Relaxed structures from a DFT study of an adlayer of atomic I on Al/Ir-terminated IrAl(110)

They can include metastable forms and reference structures, such as a clean host or a free molecule. Learned potentials proposed many of the starting structures, and made any amorphous part.

A slab (Al32I8Ir32), relaxed in rev-vdW-DF2 with the first 32 atoms held:
72
Lattice="10.4141 0 0 -3.4714 9.8185 0 0 0 22.5" pbc="T T F"
Ir 0.868 1.227 6
Al 3.471 1.227 6
Ir 6.075 1.227 6
Al 8.678 1.227 6
Al 0 3.682 6
Ir 2.603 3.682 6
Al 5.207 3.682 6
Ir 7.81 3.682 6
Ir -0.868 6.136 6
Al 1.736 6.136 6
Ir 4.339 6.136 6
Al 6.943 6.136 6
Al -1.736 8.591 6
Ir 0.868 8.591 6
Al 3.471 8.591 6
Ir 6.075 8.591 6
Al 0 0 8.126
Ir 2.603 0 8.126
Al 5.207 0 8.126
Ir 7.81 0 8.126
Ir -0.868 2.455 8.126
Al 1.736 2.455 8.126
Ir 4.339 2.455 8.126
Al 6.943 2.455 8.126
Al -1.736 4.909 8.126
Ir 0.868 4.909 8.126
Al 3.471 4.909 8.126
Ir 6.075 4.909 8.126
Ir -2.603 7.364 8.126
Al 0 7.364 8.126
Ir 2.603 7.364 8.126
Al 5.207 7.364 8.126
Ir 0.852 1.238 10.223
Ir 6.091 1.216 10.223
Ir 2.62 3.67 10.223
Ir 7.795 3.693 10.222
Ir -0.851 6.125 10.223
Ir 4.324 6.147 10.222
Ir 0.852 8.602 10.223
Ir 6.091 8.579 10.223
Al 3.471 1.227 10.251
Al 8.678 1.228 10.251
Al -0.001 3.682 10.25
Al 5.207 3.683 10.251
Al 1.736 6.137 10.251
Al 6.942 6.136 10.251
Al -1.736 8.592 10.25
Al 3.471 8.591 10.25
Ir 7.798 0.009 12.282
Ir -0.792 2.402 12.25
Ir 4.327 2.463 12.283
Ir 0.856 4.918 12.283
Ir 6.15 4.856 12.25
Ir 2.678 7.311 12.25
Ir 7.798 7.372 12.282
Ir -0.793 9.765 12.25
Al 5.233 -0.001 12.541
Al 6.952 2.43 12.541
Al 1.762 2.454 12.54
Al -1.71 4.909 12.541
Al 3.48 4.885 12.542
Al 0.009 7.339 12.54
Al 5.233 7.363 12.541
Al -3.462 9.794 12.541
I 1.681 0.653 14.738
I 8.624 3.106 14.739
I 5.152 5.561 14.739
I 1.68 8.016 14.738
I 4.934 2.033 14.921
I 1.463 4.489 14.921
I -2.008 6.942 14.92
I 4.935 9.397 14.92

A slab (Al32I8Ir32), relaxed in rev-vdW-DF2 with the first 32 atoms held:
72
Lattice="10.4141 0 0 -3.4714 9.8185 0 0 0 22.5" pbc="T T F"
Ir 0.868 1.227 6
Al 3.471 1.227 6
Ir 6.075 1.227 6
Al 8.678 1.227 6
Al 0 3.682 6
Ir 2.603 3.682 6
Al 5.207 3.682 6
Ir 7.81 3.682 6
Ir -0.868 6.136 6
Al 1.736 6.136 6
Ir 4.339 6.136 6
Al 6.943 6.136 6
Al -1.736 8.591 6
Ir 0.868 8.591 6
Al 3.471 8.591 6
Ir 6.075 8.591 6
Al 0 0 8.126
Ir 2.603 0 8.126
Al 5.207 0 8.126
Ir 7.81 0 8.126
Ir -0.868 2.455 8.126
Al 1.736 2.455 8.126
Ir 4.339 2.455 8.126
Al 6.943 2.455 8.126
Al -1.736 4.909 8.126
Ir 0.868 4.909 8.126
Al 3.471 4.909 8.126
Ir 6.075 4.909 8.126
Ir -2.603 7.364 8.126
Al 0 7.364 8.126
Ir 2.603 7.364 8.126
Al 5.207 7.364 8.126
Ir 0.895 1.217 10.237
Ir 6.072 1.224 10.221
Ir 2.594 3.681 10.204
Al 5.221 3.678 10.234
Ir 7.825 3.673 10.204
Ir -0.878 6.142 10.198
Al 1.721 6.142 10.243
Ir 4.341 6.137 10.21
Ir 0.879 8.59 10.219
Ir 6.064 8.596 10.236
Al 3.484 1.222 10.261
Al 8.694 1.242 10.276
Al -0.008 3.699 10.267
Al 6.956 6.118 10.274
Al -1.74 8.576 10.275
Al 3.473 8.601 10.259
Ir 4.413 2.456 12.262
Ir -0.88 2.561 12.299
Ir 6.131 4.812 12.277
Ir 0.884 4.956 12.286
Ir -2.545 7.256 12.297
Ir 2.605 7.337 12.284
Ir -0.851 9.816 12.306
Ir 4.422 9.783 12.285
Al 3.463 4.904 12.37
Al -0.04 7.351 12.446
Al 7.017 2.429 12.505
Al 1.8 2.457 12.479
Al 5.19 7.304 12.455
Al -3.426 9.812 12.492
Al 1.761 9.81 12.522
Al -1.728 4.911 13.109
I 4.82 3.942 14.628
I 1.756 6.29 14.668
I 6.616 7.85 14.717
I 7.08 0.66 14.812
I 0.274 2.15 14.767
I -0.309 9.516 14.952
I 8.595 5.009 15.757
I 3.676 7.276 17.054

A slab (Al32I9Ir32), relaxed in rev-vdW-DF2 with the first 32 atoms held:
73
Lattice="10.4141 0 0 -3.4714 9.8185 0 0 0 22.5" pbc="T T F"
Ir 0.868 1.227 6
Al 3.471 1.227 6
Ir 6.075 1.227 6
Al 8.678 1.227 6
Al 0 3.682 6
Ir 2.603 3.682 6
Al 5.207 3.682 6
Ir 7.81 3.682 6
Ir -0.868 6.136 6
Al 1.736 6.136 6
Ir 4.339 6.136 6
Al 6.943 6.136 6
Al -1.736 8.591 6
Ir 0.868 8.591 6
Al 3.471 8.591 6
Ir 6.075 8.591 6
Al 0 0 8.126
Ir 2.603 0 8.126
Al 5.207 0 8.126
Ir 7.81 0 8.126
Ir -0.868 2.455 8.126
Al 1.736 2.455 8.126
Ir 4.339 2.455 8.126
Al 6.943 2.455 8.126
Al -1.736 4.909 8.126
Ir 0.868 4.909 8.126
Al 3.471 4.909 8.126
Ir 6.075 4.909 8.126
Ir -2.603 7.364 8.126
Al 0 7.364 8.126
Ir 2.603 7.364 8.126
Al 5.207 7.364 8.126
Ir 0.876 1.23 10.215
Ir 6.067 1.225 10.215
Al 8.678 1.227 10.195
Ir 2.592 3.693 10.221
Ir 7.811 3.69 10.215
Ir -0.853 6.13 10.221
Ir 4.325 6.143 10.221
Ir 0.879 8.58 10.221
Ir 6.075 8.583 10.215
Al 3.471 1.227 10.251
Al 0.01 3.695 10.262
Al 5.185 3.697 10.253
Al 1.736 6.136 10.343
Al 6.943 6.136 10.251
Al -1.714 8.576 10.253
Al 3.462 8.578 10.262
Ir 7.848 0.055 12.225
Ir 9.508 2.399 12.225
Ir 4.259 2.515 12.266
Ir 5.989 4.965 12.265
Ir -2.518 7.309 12.265
Ir -0.789 9.759 12.266
Al 6.888 2.494 12.361
Ir 0.846 4.876 12.387
Ir 2.626 7.397 12.387
Al -3.417 9.779 12.361
Al 1.722 2.469 12.466
Al -1.717 4.901 12.465
Al 5.189 7.372 12.465
Al 1.749 9.804 12.465
Al 3.497 4.89 13.005
Al -0.026 7.383 13.003
I 8.679 1.227 14.607
I 1.832 0.895 14.726
I 5.112 1.559 14.725
I 7.172 4.479 14.72
I 6.714 7.793 14.721
I 0.5 4.406 14.976
I 2.972 7.867 14.976
I 3.819 4.659 15.854
I -0.346 7.613 15.853
